Relaxed structures from a DFT study of an O vacancy holding one H in amorphous In-Ga-Zn oxide (In:Ga:Zn = 2:3:1)

They can include metastable forms and reference structures, such as a clean host or a free molecule. Learned potentials proposed many of the starting structures, and made any amorphous part.

A periodic cell (Ga36HIn24O101Zn12, charge +1), relaxed in HSE06:
174
Lattice="12.9819 0 0 0 12.9819 0 0 0 12.9819" pbc="T T T"
O 5.709 1.141 0.006
Ga 8.555 4.746 0.244
O 0.38 9.365 0.223
Ga 2.848 3.247 0.644
O 6.929 3.965 0.733
O 3.521 8.922 0.795
Ga 8.901 10.585 0.854
O 7.058 10.79 0.853
O 12.735 2.569 1.005
O 11.671 7.196 0.993
Ga 4.803 7.534 1.044
O 6.56 7.913 0.962
In 0.959 0.82 1.068
Ga 0.312 6.232 1.08
O 1.818 11.734 1.196
O 10.007 4.301 1.269
In 11.474 9.252 1.34
In 6.779 12.822 1.301
O 1.567 4.499 1.382
O 9.284 8.825 1.448
In 3.805 10.971 1.352
O 10.256 1.168 1.77
O 4.074 4.1 1.768
Zn 1.677 8.95 1.863
O 2.693 1.66 2.126
O 1.528 7.075 2.232
O 4.884 12.511 2.223
Ga 5.834 3.93 2.257
Ga 2.852 5.518 2.34
Ga 7.862 7.933 2.271
Ga 9.935 2.865 2.418
Ga 12.964 3.568 2.511
In 10.512 6.263 2.478
O 9.841 11.175 2.452
O 8.415 6.204 2.637
O 4.26 6.715 2.568
O 12.505 5.395 2.681
O 12.979 9.946 2.83
O 5.84 2.163 2.907
O 7.937 0.292 3.014
Ga 4.296 1.123 2.974
Ga 9.743 12.892 3.009
O 0.393 0.21 3.088
O 2.882 10.183 3.128
Ga 1.298 11.46 3.188
O 8.409 3.136 3.478
O 11.362 3.151 3.557
O 6.187 4.981 3.694
O 10.953 8.061 3.736
O 7.846 8.953 3.8
Zn 9.607 9.739 3.813
O 1.015 2.939 3.938
H 2.539 12.427 3.916
Zn 0.637 6.641 4.007
Ga 1.784 1.23 4.089
Ga 7.22 1.644 4.082
Ga 8.03 4.92 4.145
O 2.444 5.448 4.219
O 10.549 0.245 4.624
O 3.576 1.501 4.648
O 9.932 5.465 4.577
In 4.553 6.375 4.582
Ga 12.404 9.495 4.61
Ga 3.862 9.859 4.646
Zn 12.385 12.818 4.836
O 6.052 0.284 4.917
Ga 11.228 4.238 5.035
O 3.456 8.129 5.008
O 0.515 11.124 5.084
Ga 1.468 4.202 5.171
O 0.41 8.075 5.269
O 10.823 10.164 5.299
Zn 10.176 7.324 5.418
O 6.224 7.367 5.435
O 5.547 10.194 5.354
O 12.808 5.128 5.54
Ga 7.263 8.889 5.577
O 1.001 0.64 5.768
Ga 6.589 11.751 5.767
O 7.851 1.951 5.867
O 8.022 10.657 5.982
O 7.57 4.725 6.05
In 9.757 1.326 6.175
O 2.986 10.577 6.189
In 4.697 1.03 6.375
O 10.73 3.138 6.425
O 4.67 5.379 6.426
Ga 1.733 11.988 6.439
O 8.642 7.951 6.521
In 2.096 8.432 6.501
O 2.113 3.516 6.682
Ga 6.428 6.036 6.656
In 9.875 10.746 7.04
Ga 7.29 3.202 7.141
O 10.982 7.198 7.23
O 3.029 0.329 7.438
O 1.851 6.424 7.411
O 5.69 12.214 7.356
O 5.564 2.547 7.499
In 12.765 6.35 7.497
O 9.571 12.788 7.48
In 4.657 10.27 7.588
In 1.54 1.846 7.759
In 3.286 4.909 7.843
O 12.483 1.471 7.966
Ga 11.52 3.037 8.103
O 3.683 8.47 8.118
O 0.773 8.818 8.107
Ga 9.458 7.677 8.19
O 6.344 9.245 8.248
O 11.607 11.227 8.165
O 1.314 11.669 8.26
O 6.545 6.343 8.393
O 12.364 4.551 8.57
O 8.061 3.541 8.757
O 9.453 9.5 8.8
Ga 0.105 10.375 8.774
In 11.084 0.124 8.919
O 10.288 2.104 9.074
O 2.992 3.336 9.146
Zn 4.835 2.621 9.319
In 2.185 7.585 9.302
O 4.003 11.255 9.345
Zn 5.685 12.507 9.306
Ga 2.606 12.579 9.339
In 5.362 7.724 9.429
Zn 7.582 9.872 9.513
O 9.161 6.522 9.611
O 3.74 6.147 9.737
O 1.73 1.179 9.778
O 0.308 6.726 9.781
In 7.44 5.189 9.86
O 4.568 0.859 10.128
Ga 9.199 2.615 10.433
Ga 12.8 5.043 10.35
O 7.02 11.62 10.366
O 5.663 3.907 10.592
O 12.604 10.201 10.584
O 10.039 12.221 10.584
O 7.783 1.432 10.735
Ga 2.152 2.754 10.798
In 10.256 10.025 10.857
O 6.228 6.487 11.043
O 2.268 8.894 10.959
O 5.117 9.161 10.998
Ga 3.643 10.295 10.965
O 0.511 3.546 11.091
Ga 8.287 12.706 11.085
Ga 10.122 6.479 11.236
O 10.949 8.094 11.166
O 2.346 11.786 11.16
Ga 4.497 5.294 11.302
O 11.306 5.084 11.413
In 12.958 8.179 11.441
O 8.137 9.362 11.376
O 8.381 3.971 11.466
O 10.453 2.084 11.791
O 3.325 3.868 11.895
In 3.975 0.352 12.045
In 6.604 2.697 11.999
Zn 6.39 10.334 12.016
Zn 7.398 7.661 12.125
In 0.673 11.189 12.248
Zn 11.899 3.235 12.322
O 0.984 6.619 12.398
Zn 2.664 7.625 12.397
O 4.569 11.357 12.413
O 2.391 1.649 12.533
O 8.855 6.42 12.572
O 12.605 12.863 12.742
In 10.618 0.298 12.813
O 4.082 6.404 12.757
O 10.559 10.625 12.897
O 8.599 12.641 12.93

A periodic cell (Ga36HIn24O101Zn12, charge +1), relaxed in r2SCAN:
174
Lattice="12.9819 0 0 0 12.9819 0 0 0 12.9819" pbc="T T T"
O 10.498 10.755 0.012
O 0.304 9.484 0.168
Ga 8.526 4.784 0.311
Ga 2.869 3.283 0.557
O 6.906 3.966 0.747
O 3.549 8.909 0.673
O 2.315 11.986 0.715
O 12.781 2.481 1.048
Ga 0.309 6.156 1.007
O 11.669 7.146 1.036
Ga 4.821 7.549 0.996
O 6.583 7.933 0.966
Ga 8.85 10.632 0.995
O 7.03 10.83 0.96
In 1.131 0.787 1.08
O 10.004 4.275 1.296
O 1.54 4.543 1.271
In 11.379 9.205 1.252
In 6.798 12.906 1.302
Zn 1.69 8.794 1.353
O 9.26 8.843 1.434
In 3.975 10.851 1.616
O 4.076 4.21 1.676
O 10.354 1.119 1.918
O 2.768 1.881 1.944
O 4.859 12.707 2.084
Ga 2.831 5.551 2.25
O 1.477 7.078 2.168
Ga 5.789 4.001 2.26
Ga 7.884 7.943 2.306
Ga 9.9 2.833 2.436
Ga 12.917 3.499 2.531
In 10.508 6.174 2.5
O 4.201 6.781 2.516
O 8.399 6.179 2.584
O 9.693 11.215 2.607
O 12.508 5.324 2.683
Ga 4.196 1.22 2.908
O 2.062 10.019 2.872
O 7.967 0.376 3.048
O 12.343 9.997 2.99
O 5.718 2.289 3.067
O 0.811 12.944 3.089
Ga 9.782 12.92 3.196
O 8.349 3.141 3.449
H 2.353 9.338 3.535
Ga 0.711 11.163 3.47
O 11.323 3.098 3.607
O 6.142 5.104 3.654
Zn 0.63 6.594 3.926
O 10.81 7.843 3.907
O 7.87 8.887 3.897
O 0.997 2.878 3.952
Ga 7.177 1.677 4.098
Ga 7.961 4.91 4.102
O 2.394 5.463 4.149
Zn 9.36 10.088 4.141
Ga 1.543 1.155 4.329
Ga 4.357 10.1 4.331
In 4.434 6.535 4.542
O 3.381 1.046 4.579
O 9.844 5.378 4.583
Ga 12.028 9.06 4.609
O 3.406 8.45 4.684
O 10.659 0.102 4.828
O 6.038 0.258 4.887
Ga 1.45 4.216 5.142
Ga 11.182 4.205 5.07
O 0.38 7.959 5.255
O 0.664 10.928 5.322
O 12.775 5.083 5.528
Zn 9.934 7.14 5.501
O 6.142 7.358 5.468
O 10.875 10.22 5.465
O 5.814 10.174 5.58
Ga 7.209 8.845 5.666
O 8.27 10.861 5.816
Ga 6.749 11.855 5.846
Zn 12.114 12.097 5.797
O 0.895 0.489 5.932
O 7.855 1.892 5.878
O 7.501 4.679 5.985
O 3.274 10.77 6.004
In 9.79 1.327 6.238
In 4.726 1.014 6.34
O 4.547 5.375 6.307
In 2.129 8.727 6.295
O 10.594 3.223 6.51
Ga 1.969 12.009 6.501
O 2.145 3.447 6.592
Ga 6.306 5.929 6.59
O 8.606 8.037 6.621
Ga 7.292 3.179 7.127
O 10.931 7.177 7.233
In 9.825 10.821 7.217
O 1.893 6.476 7.288
In 12.806 6.457 7.363
O 5.846 12.311 7.415
O 3.098 0.417 7.468
O 5.53 2.578 7.469
In 4.777 10.309 7.554
O 9.54 12.882 7.684
In 1.478 1.856 7.767
In 3.24 4.896 7.805
O 11.813 11.496 7.846
O 12.378 1.562 7.862
O 3.732 8.507 7.922
O 0.777 8.901 7.946
Ga 11.476 3.166 8.142
O 6.475 9.225 8.219
O 6.512 6.25 8.324
Ga 9.484 7.728 8.261
O 1.538 11.626 8.279
O 12.433 4.638 8.515
O 8.143 3.551 8.666
Ga 0.176 10.479 8.676
O 9.542 9.557 8.891
In 11.141 0.252 9.023
O 2.948 3.297 9.095
In 2.22 7.66 9.111
Zn 4.783 2.543 9.303
In 5.408 7.69 9.349
O 4.164 11.229 9.321
O 10.459 2.258 9.35
Zn 5.729 12.546 9.391
Ga 2.79 12.683 9.369
Zn 7.541 9.86 9.617
O 1.61 1.155 9.746
O 3.747 6.177 9.677
O 9.165 6.608 9.689
O 0.329 6.818 9.707
In 7.499 5.145 9.798
O 4.415 0.788 10.164
Ga 12.813 5.124 10.308
O 7.09 11.647 10.399
O 5.682 3.869 10.486
O 12.599 10.3 10.463
O 10.11 12.257 10.627
Ga 9.338 2.628 10.707
O 7.862 1.482 10.761
Ga 2.138 2.724 10.766
O 2.3 8.901 10.862
O 5.199 9.083 10.937
O 6.282 6.435 10.996
In 10.24 10.075 10.963
Ga 3.764 10.285 10.951
O 2.457 11.763 11.026
O 0.519 3.607 11.06
Ga 8.333 12.751 11.127
Ga 4.554 5.277 11.223
Ga 10.152 6.531 11.317
O 10.979 8.171 11.342
In 0.049 8.277 11.316
O 11.335 5.13 11.404
O 8.141 9.367 11.431
O 8.397 4.013 11.512
O 3.345 3.907 11.812
In 6.571 2.715 11.977
O 10.508 2.07 12.053
Zn 2.776 7.521 12.149
Zn 7.382 7.632 12.12
Zn 6.417 10.324 12.104
In 0.83 11.273 12.17
In 3.857 0.182 12.289
Zn 12.046 3.176 12.328
O 2.352 1.697 12.411
O 0.996 6.718 12.357
O 4.667 11.215 12.44
O 8.873 6.453 12.638
O 4.156 6.384 12.697
O 5.691 1.148 12.928
O 12.669 12.816 12.851
In 10.673 0.205 12.976
O 8.59 12.705 12.976

A periodic cell (Ga36HIn24O101Zn12, charge +1), relaxed in HSE06:
174
Lattice="12.9819 0 0 0 12.9819 0 0 0 12.9819" pbc="T T T"
In 10.687 0.216 0.007
O 10.501 10.738 0.004
O 0.307 9.493 0.167
Ga 8.536 4.774 0.289
Ga 2.872 3.289 0.56
O 6.919 3.955 0.739
O 3.555 8.912 0.693
O 2.317 11.989 0.711
O 7.047 10.845 0.932
Ga 0.312 6.175 1.024
Ga 4.82 7.549 1.011
O 6.584 7.925 0.98
Ga 8.86 10.636 0.99
In 1.152 0.785 1.077
O 12.811 2.477 1.05
O 11.674 7.163 1.063
O 9.994 4.284 1.3
O 1.545 4.548 1.279
In 11.384 9.213 1.251
In 6.798 12.899 1.291
Zn 1.693 8.798 1.362
O 9.269 8.856 1.451
In 3.964 10.866 1.619
O 4.079 4.212 1.675
O 10.347 1.136 1.912
O 2.776 1.882 1.94
O 4.87 12.71 2.084
O 1.484 7.079 2.179
Ga 5.794 4.001 2.251
Ga 2.831 5.543 2.266
Ga 7.893 7.947 2.309
Ga 9.901 2.849 2.44
Ga 12.933 3.504 2.527
In 10.517 6.178 2.513
O 4.199 6.771 2.526
O 8.424 6.2 2.615
O 9.675 11.235 2.604
O 12.51 5.325 2.677
Ga 4.201 1.22 2.903
O 2.037 10.021 2.884
O 7.958 0.394 3.022
O 12.322 10.013 2.991
O 5.714 2.297 3.072
O 0.827 12.948 3.085
Ga 9.768 12.937 3.182
O 8.352 3.144 3.447
H 2.331 9.35 3.545
Ga 0.696 11.173 3.469
O 11.334 3.109 3.593
O 6.154 5.107 3.634
Zn 0.639 6.601 3.937
O 10.827 7.824 3.925
O 7.865 8.894 3.894
O 1.003 2.878 3.953
Ga 7.171 1.679 4.088
Ga 7.962 4.911 4.1
Zn 9.346 10.106 4.137
O 2.39 5.454 4.158
Ga 1.552 1.155 4.328
Ga 4.338 10.093 4.331
In 4.433 6.545 4.545
O 3.389 1.051 4.574
O 9.848 5.358 4.599
Ga 12.022 9.065 4.606
O 3.401 8.444 4.699
O 10.633 0.114 4.818
O 6.056 0.252 4.902
Ga 1.444 4.211 5.148
Ga 11.19 4.192 5.068
O 0.393 7.991 5.242
O 0.643 10.965 5.316
O 12.773 5.082 5.532
Zn 9.941 7.123 5.511
O 6.138 7.357 5.463
O 10.862 10.22 5.463
O 5.797 10.161 5.578
Ga 7.21 8.839 5.658
O 8.251 10.835 5.837
Ga 6.731 11.828 5.848
Zn 12.088 12.1 5.797
O 0.905 0.51 5.935
O 7.852 1.914 5.86
O 7.475 4.687 5.976
O 3.249 10.756 6.019
In 9.76 1.325 6.227
In 4.726 0.992 6.334
O 4.53 5.394 6.311
In 2.128 8.717 6.305
O 10.641 3.173 6.495
Ga 1.954 12.01 6.505
O 2.109 3.464 6.62
Ga 6.294 5.939 6.594
O 8.597 8.016 6.622
Ga 7.264 3.186 7.108
O 10.945 7.187 7.242
In 9.822 10.805 7.213
O 1.869 6.475 7.308
O 5.522 2.552 7.45
In 12.795 6.428 7.382
O 5.831 12.286 7.409
O 3.102 0.41 7.458
In 4.76 10.293 7.554
O 9.546 12.866 7.647
In 1.491 1.842 7.765
In 3.228 4.911 7.805
O 12.406 1.55 7.935
O 3.719 8.499 7.922
O 11.799 11.484 7.852
O 0.798 8.921 7.956
Ga 11.48 3.14 8.148
O 6.449 9.221 8.235
O 6.485 6.244 8.328
Ga 9.485 7.723 8.255
O 1.514 11.66 8.284
O 12.393 4.637 8.528
O 8.098 3.563 8.647
Ga 0.177 10.488 8.684
O 9.534 9.552 8.88
In 11.113 0.239 9.007
O 2.981 3.329 9.1
In 2.214 7.668 9.116
O 10.404 2.237 9.306
Zn 4.793 2.545 9.296
O 4.147 11.22 9.313
In 5.399 7.688 9.358
Zn 5.724 12.522 9.385
Ga 2.793 12.684 9.37
Zn 7.54 9.862 9.611
O 1.66 1.182 9.74
O 3.743 6.193 9.685
O 9.163 6.598 9.675
O 0.338 6.814 9.72
In 7.491 5.144 9.789
O 4.43 0.779 10.16
Ga 12.806 5.125 10.309
O 7.094 11.649 10.405
O 5.685 3.859 10.512
O 12.611 10.294 10.468
O 10.103 12.23 10.598
Ga 9.355 2.614 10.714
O 7.883 1.474 10.786
Ga 2.162 2.744 10.762
O 2.305 8.896 10.863
O 5.195 9.09 10.932
Ga 3.757 10.285 10.95
O 0.536 3.617 11.046
O 6.286 6.431 10.984
In 10.232 10.06 10.964
O 2.449 11.762 11.025
Ga 8.347 12.74 11.131
Ga 4.557 5.281 11.223
Ga 10.15 6.53 11.299
O 10.987 8.165 11.316
In 0.052 8.282 11.321
O 11.338 5.139 11.402
O 8.146 9.361 11.422
O 8.411 4 11.5
O 3.341 3.923 11.819
O 10.559 2.046 12.016
In 6.586 2.707 11.977
Zn 7.379 7.627 12.125
Zn 6.411 10.336 12.089
Zn 2.784 7.519 12.154
In 0.831 11.277 12.174
In 3.868 0.185 12.27
Zn 12.091 3.153 12.322
O 2.378 1.7 12.41
O 0.994 6.747 12.381
O 4.652 11.221 12.437
O 8.873 6.443 12.62
O 4.178 6.398 12.693
O 5.711 1.133 12.912
O 12.672 12.804 12.877
O 8.62 12.705 12.974
